Relaxed structures: P-6m2 LiPd(10-11) on Pm-3m LaAlO3(110)

6 cells of LiPd(10-11) on 4 of LaAlO3(110), with [1-10-1] along [1-11]; the film is strained by +3.9% and −1.8% in the plane and −0.7% along its normal. The learned potential PET-MAD placed the film on the substrate, for up to three pairs of terminations. DFT then relaxed up to 6 Å on each side of the interface, with the rest of the substrate held and the rest of the film rigid, and the same atoms of each slab alone.

The interface (28 Al, 28 La, 36 Li, 84 O and 36 Pd atoms), relaxed in r2SCAN+rVV10:
212
Lattice="3.7748 5.3384 0 -11.3245 5.3384 0 0 0 43.2" pbc="T T F"
O -5.662 4.324 6.576
O -1.887 4.324 6.576
O 1.888 4.324 6.576
O -5.662 9.662 6.576
O -3.774 2.529 7.477
O 0.001 2.529 7.477
La -7.549 5.275 7.541
La -3.774 5.275 7.541
La 0.001 5.275 7.541
O -7.549 7.867 7.477
O -3.774 7.867 7.477
La -7.549 10.614 7.541
Al -5.661 2.825 7.65
Al -1.886 2.825 7.65
Al 1.889 2.825 7.65
Al -5.661 8.163 7.65
O -1.886 1.278 8.785
O -9.435 6.617 8.785
O -5.661 6.617 8.785
O -1.886 6.617 8.785
O -5.662 3.895 9.102
O -1.887 3.895 9.102
O 1.887 3.895 9.102
O -5.662 9.234 9.102
O 0 0.019 10.261
La -3.777 2.647 10.286
La -0.002 2.647 10.286
Al -9.436 5.342 10.26
Al -5.661 5.342 10.26
Al -1.886 5.342 10.26
Al 1.888 5.342 10.26
O -7.549 5.357 10.261
O -3.774 5.357 10.261
O 0 5.357 10.261
La -7.551 7.986 10.286
La -3.777 7.986 10.286
O -1.887 1.38 11.554
O -9.436 6.719 11.554
O -5.662 6.718 11.554
O -1.887 6.719 11.554
O -5.66 4.064 11.668
O -1.885 4.064 11.668
O 1.89 4.064 11.668
O -5.66 9.403 11.668
La 0 0 12.936
Al -5.662 2.669 12.936
O -3.775 2.669 12.936
Al -1.887 2.669 12.936
O 0 2.669 12.936
Al 1.887 2.669 12.936
La -7.55 5.338 12.936
La -3.775 5.338 12.936
La 0 5.338 12.936
O -7.55 8.008 12.936
Al -5.662 8.008 12.936
O -3.775 8.008 12.936
O -1.887 1.335 14.271
O -5.662 4.004 14.271
O -1.887 4.004 14.271
O 1.887 4.004 14.271
O -9.437 6.673 14.271
O -5.662 6.673 14.271
O -1.887 6.673 14.271
O -5.662 9.342 14.271
O 0 0 15.605
La -3.775 2.669 15.605
La 0 2.669 15.605
Al -9.437 5.338 15.605
O -7.55 5.338 15.605
Al -5.662 5.338 15.605
O -3.775 5.338 15.605
Al -1.887 5.338 15.605
O 0 5.338 15.605
Al 1.887 5.338 15.605
La -7.55 8.008 15.605
La -3.775 8.008 15.605
O -1.887 1.335 16.94
O -5.662 4.004 16.94
O -1.887 4.004 16.94
O 1.887 4.004 16.94
O -9.437 6.673 16.94
O -5.662 6.673 16.94
O -1.887 6.673 16.94
O -5.662 9.342 16.94
La 0 0 18.275
Al -5.662 2.669 18.275
O -3.775 2.669 18.275
Al -1.887 2.669 18.275
O 0 2.669 18.275
Al 1.887 2.669 18.275
La -7.55 5.338 18.275
La -3.775 5.338 18.275
La 0 5.338 18.275
O -7.55 8.008 18.275
Al -5.662 8.008 18.275
O -3.775 8.008 18.275
O -5.674 4.052 19.547
O 1.895 4.083 19.543
O -1.885 4.065 19.55
O -5.649 6.712 19.647
O -5.657 9.389 19.578
O -1.885 1.403 19.707
O -9.434 6.74 19.689
O -1.904 6.72 19.677
La -3.789 2.624 20.927
La 0.012 2.668 20.939
Al -5.671 5.322 20.915
O -3.796 5.323 20.948
O -7.548 5.397 20.934
La -3.8 7.968 20.928
La -7.524 8.052 20.94
Al -9.433 5.349 20.979
Al -1.891 5.317 20.961
Al 1.897 5.342 20.996
O -11.302 5.361 20.958
O -0.003 5.367 20.955
O -5.736 3.887 22.142
O -1.914 3.891 22.14
O 1.908 3.886 22.097
O -5.57 9.255 22.184
O -1.941 6.522 22.443
O -5.643 6.611 22.387
O -1.865 1.169 22.54
O -9.418 6.589 22.507
O -3.813 2.55 23.495
Al -5.679 2.682 23.534
Al -1.908 2.737 23.506
O -0.004 2.671 23.543
Al 1.883 2.83 23.511
La -7.458 5.405 23.548
La -3.873 5.231 23.633
O -7.509 8.021 23.603
Al -5.617 8.135 23.633
O -3.775 7.739 23.742
La -0.085 5.267 23.813
La -11.254 5.336 23.873
O -5.796 4.08 24.671
O -2.064 4.024 24.803
O 1.9 4.151 24.775
O -5.36 9.61 24.757
Li -3.728 8.303 25.633
Li -2.519 2.753 26.172
Li -8.987 8.265 26.221
Li -2.633 5.093 26.324
Li 1.828 5.239 26.34
Li -8.694 5.315 26.306
Pd -5.691 6.48 26.472
Pd -4.981 3.822 26.632
Pd -0.616 6.49 26.596
Pd 0.334 1.08 26.696
Pd -0.217 3.764 26.782
Pd -6.6 9.001 26.799
Li -2.427 7.374 28.183
Li -6.759 4.676 28.257
Li -7.489 7.255 28.292
Li -1.203 2.014 28.404
Li 3.217 4.612 28.473
Li -1.697 4.69 28.538
Pd -4.185 5.482 28.625
Pd -4.836 8.113 28.614
Pd -3.61 2.819 28.678
Pd 1.381 2.769 28.708
Pd -9.332 5.436 28.701
Pd 0.779 5.465 28.721
Li 0.377 1.035 30.42
Li -5.282 3.721 30.352
Li -0.223 3.702 30.434
Li -5.865 6.369 30.38
Li -0.872 6.432 30.413
Li -6.515 8.989 30.353
Pd -2.113 1.772 30.745
Pd -7.742 4.437 30.7
Pd -8.385 7.1 30.715
Pd -3.337 7.113 30.689
Pd -2.748 4.437 30.758
Pd 2.292 4.435 30.778
Li -3.73 2.705 32.473
Li 1.303 2.705 32.473
Li -9.392 5.374 32.473
Li -4.359 5.374 32.473
Li 0.674 5.374 32.473
Li -4.988 8.044 32.473
Pd -0.553 0.743 32.755
Pd -6.215 3.412 32.755
Pd -1.182 3.412 32.755
Pd -6.845 6.081 32.755
Pd -1.812 6.081 32.755
Pd -7.474 8.75 32.755
Li -2.138 1.685 34.536
Li -7.801 4.354 34.536
Li -2.768 4.354 34.536
Li 2.266 4.354 34.536
Li -8.43 7.024 34.536
Li -3.397 7.024 34.536
Pd -4.688 2.382 34.786
Pd 0.345 2.382 34.786
Pd -10.35 5.051 34.786
Pd -5.317 5.051 34.786
Pd -0.284 5.051 34.786
Pd -5.946 7.72 34.786
Pd -3.739 4.037 36.741
Pd 1.294 4.037 36.741
Pd -9.401 6.706 36.741
Pd -4.368 6.706 36.741
Pd 0.665 6.706 36.741
Pd -4.997 9.376 36.741
Li -0.565 0.636 36.751
Li -6.227 3.305 36.751
Li -1.194 3.306 36.751
Li -6.856 5.975 36.751
Li -1.823 5.975 36.751
Li -7.486 8.644 36.751

The strained slab of P-6m2 LiPd(10-11) alone (36 Li and 36 Pd atoms), relaxed in r2SCAN+rVV10:
72
Lattice="3.7748 5.3384 0 -11.3245 5.3384 0 0 0 24" pbc="T T F"
Li -2.68 2.887 6.685
Li -8.338 5.555 6.684
Li -3.308 5.556 6.685
Li 1.727 5.557 6.684
Li -8.968 8.225 6.683
Li -3.936 8.225 6.685
Pd 0.472 1.086 7.26
Pd -5.193 3.755 7.262
Pd -0.158 3.755 7.26
Pd -5.821 6.425 7.262
Pd -0.788 6.424 7.261
Pd -6.449 9.094 7.261
Li -1.17 2.019 8.868
Li -6.832 4.688 8.871
Li -1.798 4.687 8.87
Li 3.234 4.688 8.869
Li -7.462 7.358 8.87
Li -2.429 7.356 8.87
Pd -3.598 2.76 9.203
Pd 1.435 2.76 9.202
Pd -9.26 5.429 9.203
Pd -4.227 5.429 9.203
Pd 0.806 5.429 9.202
Pd -4.857 8.098 9.204
Li 0.416 1.026 10.899
Li -5.247 3.695 10.9
Li -0.214 3.695 10.899
Li -5.876 6.364 10.9
Li -0.843 6.364 10.9
Li -6.506 9.033 10.899
Pd -2.067 1.732 11.245
Pd -7.729 4.401 11.246
Pd -2.695 4.401 11.245
Pd 2.337 4.401 11.245
Pd -8.358 7.07 11.245
Pd -3.325 7.07 11.246
Li -3.686 2.67 12.976
Li 1.347 2.67 12.976
Li -9.349 5.339 12.976
Li -4.315 5.339 12.976
Li 0.718 5.339 12.976
Li -4.945 8.008 12.976
Pd -0.51 0.707 13.258
Pd -6.172 3.376 13.258
Pd -1.139 3.376 13.258
Pd -6.801 6.045 13.258
Pd -1.768 6.045 13.258
Pd -7.43 8.715 13.258
Li -2.095 1.65 15.038
Li -7.757 4.319 15.038
Li -2.724 4.319 15.038
Li 2.309 4.319 15.038
Li -8.386 6.988 15.038
Li -3.353 6.988 15.038
Pd -4.645 2.346 15.289
Pd 0.389 2.346 15.289
Pd -10.307 5.016 15.289
Pd -5.274 5.016 15.289
Pd -0.241 5.016 15.289
Pd -5.903 7.685 15.289
Pd -3.695 4.002 17.243
Pd 1.338 4.002 17.243
Pd -9.358 6.671 17.243
Pd -4.324 6.671 17.243
Pd 0.709 6.671 17.243
Pd -4.954 9.34 17.243
Li -0.521 0.601 17.253
Li -6.184 3.27 17.253
Li -1.151 3.27 17.253
Li -6.813 5.939 17.253
Li -1.78 5.939 17.253
Li -7.442 8.608 17.253
